Relaxed crystal structures

SrBi5O9 (P1), relaxed in r2SCAN+rVV10:
{"group": "P1", "cell": {"a": 4.06, "b": 6.722, "c": 9.657, "alpha": 81.25, "beta": 77.74, "gamma": 89.13}, "sites": [["Sr", "1a", 0, 0, 0], ["Bi", "1a", 0.1295, 0.4011, 0.653], ["Bi", "1a", 0.3332, 0.1252, 0.33], ["Bi", "1a", 0.5155, 0.4981, 0.9953], ["Bi", "1a", 0.6625, 0.9061, 0.6658], ["Bi", "1a", 0.8094, 0.5855, 0.314], ["O", "1a", -0.0066, 0.3629, 0.8713], ["O", "1a", 0.1844, 0.0665, 0.6827], ["O", "1a", 0.3303, 0.4829, 0.2716], ["O", "1a", 0.4497, 0.1697, 0.1063], ["O", "1a", 0.567, 0.8559, 0.8843], ["O", "1a", 0.5863, 0.5739, 0.6597], ["O", "1a", 0.7641, 0.2659, 0.41], ["O", "1a", 0.8367, 0.9106, 0.2909], ["O", "1a", 0.9124, 0.613, 0.09]]}

PtCr2O8 (C2/m), relaxed in r2SCAN+rVV10:
{"group": "C2/m", "cell": {"a": 8.384, "b": 5.516, "c": 5.968, "beta": 88.48}, "sites": [["Pt", "2a", 0, 0, 0], ["Cr", "4i", 0.3583, 0, 0.2491], ["O", "4i", 0.2307, 0, 0.04], ["O", "4i", 0.2732, 0, 0.4844], ["O", "8j", 0.0238, 0.251, 0.7658]]}

PtCr2O8 (P-3), relaxed in r2SCAN+rVV10:
{"group": "P-3", "cell": {"a": 4.96, "c": 6.848}, "sites": [["Pt", "1a", 0, 0, 0], ["Cr", "2d", "1/3", "2/3", 0.2505], ["O", "2d", "1/3", "2/3", 0.4787], ["O", "6g", 0.3017, 0.3302, 0.1728]]}

Cr2SiO8 (P-3), relaxed in r2SCAN+rVV10:
{"group": "P-3", "cell": {"a": 4.962, "c": 6.396}, "sites": [["Si", "1a", 0, 0, 0], ["Cr", "2d", "1/3", "2/3", 0.2475], ["O", "2d", "1/3", "2/3", 0.4917], ["O", "6g", 0.2491, 0.3157, 0.1613]]}

PtCr2O8 (C2/m), relaxed in r2SCAN+D4:
{"group": "C2/m", "cell": {"a": 8.426, "b": 5.513, "c": 6.048, "beta": 88.71}, "sites": [["Pt", "2a", 0, 0, 0], ["Cr", "4i", 0.3581, 0, 0.2475], ["O", "4i", 0.2292, 0, 0.0428], ["O", "4i", 0.2757, 0, 0.4805], ["O", "8j", 0.0251, 0.2507, 0.7688]]}
